Computed properties of RbMgAuTe2 (I-4m2)

This crystal was derived from RbMgAgTe2 (I-4m2; itself a constructed crystal) by replacing Ag by Au.

Method
GPAW relaxed the cell in PBEsol, with GPAW's PBE PAW data sets, plane waves to 550 eV, Gaussian smearing of 0.02 eV. A copy was also relaxed with the hybrid HSE06 (VASP), the machine-learned potential PET-MAD-S 1.6 and r2SCAN (VASP).

Computing times, on virtual CPUs of a shared AMD EPYC server
Method | k-points | One run
PBEsol (GPAW) | 5×5×5 | 68 s on 2 CPUs
r2SCAN (VASP) | 5×5×5 | not given
TM (VASP) | 5×5×5 | not given
DD-RSH-CAM (VASP) | 3×3×3 | not given
HSE06 (VASP) | 4×4×4 | not given
PET-MAD-S 1.6 | n/a | under 1 s on 1 CPU
One run is the wall time to compute the 5-atom cell from scratch, at fixed geometry with those k-points, plus any analysis of its bands, orbitals and charges, which differs between methods. One run of DD-RSH-CAM (VASP) leaves out the run for its permittivity. Semilocal runs correct the energies, forces and stresses of HSE06 (VASP) for a coarse k-mesh, and a single run's time leaves them out.

A machine-learned potential finds that this structure, once disturbed, distorts and gains at least 10 meV per atom. Spin-orbit coupling is left out of the properties listed below, though the crystal holds Te. The HSE06 k-mesh is coarse, which can put its gap about 0.05 eV off.

Structure
The crystal is tetragonal, I-4m2 (No. 119), with a = 4.424 Å, c = 15.345 Å. Its sites are Mg 2d (1/2, 0, 1/4); Rb 2a (0, 0, 0); Au 2c (0, 1/2, 1/4); Te 4e (0, 0, 0.3653).

Properties
Property | Method and value
Band gap (eV) | PBEsol gives 0.81, HSE06 gives 1.62, r2SCAN gives 1.20
Formation energy (eV/atom) | PBEsol gives −0.720, HSE06 gives −0.856, PET-MAD-S 1.6 gives −0.881, r2SCAN gives −0.866
Volume per atom (Å³) | PBEsol gives 30.03, HSE06 gives 31.59, PET-MAD-S 1.6 gives 31.07, r2SCAN gives 31.34
Harmonic-mean electron mass (m_e) | HSE06 gives 0.157, r2SCAN gives 0.156
Highest TO phonon at Γ (cm⁻¹) | PBEsol gives 255, PET-MAD-S 1.6 gives 252, r2SCAN gives 252

In PBEsol the gap is nearly direct; the valence edge is mainly Te p and Au d; the conduction edge is mainly Te s and Au s.

Stability
At 0 K, PBEsol finds it unstable against strain, though local-orbital PBEsol+D3(BJ) in the program SIESTA finds no imaginary vibration at the zone centre.